Relaxed structures from a DFT study of the Σ11 (113)[1-10] symmetric tilt grain boundary in fcc Rh

They can include metastable forms and reference structures, such as a clean host or a free molecule. Learned potentials proposed many of the starting structures, and made any amorphous part.

One form of the boundary (Rh24), relaxed in r2SCAN:
{"group": "Cmcm", "cell": {"a": 2.687, "b": 8.913, "c": 27.75}, "sites": [["Rh", "4b", 0, 0.5, 0], ["Rh", "4c", 0, 0.1365, 0.25], ["Rh", "8f", 0, 0.0455, 0.0825], ["Rh", "8f", 0, 0.1359, 0.7044], ["Rh", "8f", 0, 0.2272, 0.5413], ["Rh", "8f", 0, 0.3174, 0.1236], ["Rh", "8f", 0, 0.4095, 0.6662]]}

The boundary's supercell (Rh168), relaxed in r2SCAN:
168
Lattice="9.4061 4.4566 0 0 8.9132 0 0 0 27.7499" pbc="T T T"
Rh 4.034 4.05 0.187
Rh 6.722 4.05 0.187
Rh 1.347 4.05 0.188
Rh 0.003 8.506 0.187
Rh 2.69 8.506 0.187
Rh 5.379 8.507 0.188
Rh 8.066 8.507 0.188
Rh 0.003 2.025 1.335
Rh 2.691 2.025 1.334
Rh 1.347 6.481 1.335
Rh 4.035 6.481 1.334
Rh 6.722 6.481 1.335
Rh 5.378 10.938 1.334
Rh 8.066 10.938 1.335
Rh 0.004 4.455 2.48
Rh 2.691 4.455 2.48
Rh 5.378 4.455 2.479
Rh 8.066 4.454 2.479
Rh 1.347 8.912 2.48
Rh 4.034 8.911 2.479
Rh 6.722 8.911 2.48
Rh 1.347 2.428 3.626
Rh 4.035 2.428 3.625
Rh 0.004 6.885 3.625
Rh 2.691 6.885 3.625
Rh 5.378 6.885 3.625
Rh 8.066 6.884 3.625
Rh 6.722 11.341 3.625
Rh 0.003 0.403 4.772
Rh 1.347 4.86 4.773
Rh 4.035 4.86 4.772
Rh 6.722 4.86 4.772
Rh 2.691 9.317 4.772
Rh 5.378 9.317 4.771
Rh 8.066 9.316 4.772
Rh 0.003 2.825 5.909
Rh 2.691 2.825 5.909
Rh 5.378 2.825 5.909
Rh 1.347 7.282 5.909
Rh 4.034 7.282 5.909
Rh 6.722 7.282 5.909
Rh 8.066 11.738 5.909
Rh 1.346 0.802 7.092
Rh 0.003 5.259 7.092
Rh 2.69 5.259 7.092
Rh 5.378 5.259 7.092
Rh 8.065 5.259 7.092
Rh 4.034 9.715 7.091
Rh 6.721 9.715 7.091
Rh 1.347 3.242 8.149
Rh 4.034 3.242 8.149
Rh 6.721 3.242 8.149
Rh 0.002 7.699 8.15
Rh 2.69 7.699 8.15
Rh 5.377 7.699 8.15
Rh 8.065 7.699 8.15
Rh 0.001 1.217 9.416
Rh 1.344 5.674 9.418
Rh 4.032 5.674 9.417
Rh 6.719 5.674 9.417
Rh 2.688 10.131 9.417
Rh 5.375 10.131 9.417
Rh 8.063 10.13 9.417
Rh 1.342 3.244 10.685
Rh 4.029 3.244 10.685
Rh 6.717 3.244 10.685
Rh 2.685 7.701 10.685
Rh 5.373 7.701 10.685
Rh 8.061 7.7 10.685
Rh 9.404 12.157 10.685
Rh 1.341 0.805 11.743
Rh 2.685 5.262 11.743
Rh 5.373 5.262 11.743
Rh 8.061 5.261 11.743
Rh 4.029 9.718 11.743
Rh 6.717 9.718 11.743
Rh 9.404 9.718 11.744
Rh 2.685 2.829 12.925
Rh 5.372 2.829 12.925
Rh 1.341 7.285 12.925
Rh 4.028 7.285 12.925
Rh 6.716 7.285 12.925
Rh 9.404 7.285 12.925
Rh 8.06 11.742 12.925
Rh 1.34 4.863 14.063
Rh 4.028 4.863 14.063
Rh 6.716 4.863 14.062
Rh 9.403 4.864 14.062
Rh 2.684 9.32 14.062
Rh 5.372 9.32 14.062
Rh 8.059 9.32 14.063
Rh 1.34 2.432 15.21
Rh 4.028 2.432 15.209
Rh 2.684 6.888 15.21
Rh 5.371 6.889 15.209
Rh 8.059 6.888 15.21
Rh 6.715 11.345 15.209
Rh 9.403 11.345 15.21
Rh 2.684 4.458 16.355
Rh 5.372 4.459 16.354
Rh 8.059 4.458 16.355
Rh 1.341 8.916 16.354
Rh 4.028 8.915 16.354
Rh 6.715 8.915 16.355
Rh 9.402 8.915 16.355
Rh 2.684 2.029 17.5
Rh 1.34 6.485 17.5
Rh 4.028 6.485 17.5
Rh 6.715 6.485 17.5
Rh 9.402 6.485 17.5
Rh 5.371 10.942 17.5
Rh 8.059 10.942 17.501
Rh 1.34 4.054 18.647
Rh 4.028 4.053 18.646
Rh 6.716 4.053 18.647
Rh 2.684 8.51 18.647
Rh 5.371 8.51 18.647
Rh 8.059 8.51 18.647
Rh 9.403 12.966 18.647
Rh 1.34 1.632 19.784
Rh 2.685 6.088 19.784
Rh 5.372 6.088 19.784
Rh 8.059 6.088 19.784
Rh 4.028 10.544 19.784
Rh 6.715 10.545 19.784
Rh 9.403 10.545 19.784
Rh 2.685 3.655 20.966
Rh 5.372 3.655 20.966
Rh 1.341 8.111 20.967
Rh 4.028 8.11 20.966
Rh 6.716 8.111 20.967
Rh 9.403 8.111 20.967
Rh 8.06 12.568 20.966
Rh 1.341 5.671 22.025
Rh 4.029 5.671 22.025
Rh 6.716 5.671 22.025
Rh 9.404 5.671 22.025
Rh 2.685 10.128 22.024
Rh 5.372 10.127 22.024
Rh 8.059 10.128 22.024
Rh 1.343 3.239 23.292
Rh 4.031 3.239 23.292
Rh 6.718 3.239 23.292
Rh -0.001 7.696 23.291
Rh 2.687 7.695 23.292
Rh 5.374 7.696 23.292
Rh 8.062 7.696 23.292
Rh 0.002 1.213 24.56
Rh 1.345 5.669 24.56
Rh 4.033 5.669 24.56
Rh 6.721 5.669 24.56
Rh 2.689 10.126 24.56
Rh 5.377 10.126 24.56
Rh 8.064 10.125 24.559
Rh 0.002 3.652 25.619
Rh 2.689 3.652 25.618
Rh 5.377 3.652 25.618
Rh 1.346 8.109 25.618
Rh 4.033 8.108 25.618
Rh 6.721 8.108 25.618
Rh 8.065 12.565 25.618
Rh 1.346 1.628 26.8
Rh 0.002 6.085 26.8
Rh 2.69 6.085 26.8
Rh 5.378 6.085 26.8
Rh 8.065 6.084 26.8
Rh 4.034 10.541 26.8
Rh 6.721 10.541 26.8

The cleaved cell (Rh24), relaxed in r2SCAN:
24
Lattice="2.6874 0 0 1.3437 4.4566 0 0 0 40.7499" pbc="T T F"
Rh 2.685 1.251 7.298
Rh 1.341 3.262 8.255
Rh 1.341 0.795 9.467
Rh 2.685 2.84 10.589
Rh 2.685 0.412 11.728
Rh 1.341 2.436 12.862
Rh 1.341 0.003 14.027
Rh 2.685 2.028 15.158
Rh 1.341 4.049 16.309
Rh 1.341 1.626 17.446
Rh 2.685 3.645 18.624
Rh 2.685 1.206 19.683
Rh 1.341 3.236 20.947
Rh 2.685 1.207 22.211
Rh 2.685 3.648 23.27
Rh 1.341 1.627 24.448
Rh 1.341 4.054 25.59
Rh 2.685 2.03 26.725
Rh 1.341 0.005 27.887
Rh 1.341 2.438 29.025
Rh 2.685 0.411 30.158
Rh 2.685 2.821 31.285
Rh 1.341 0.831 32.497
Rh 1.341 3.279 33.452
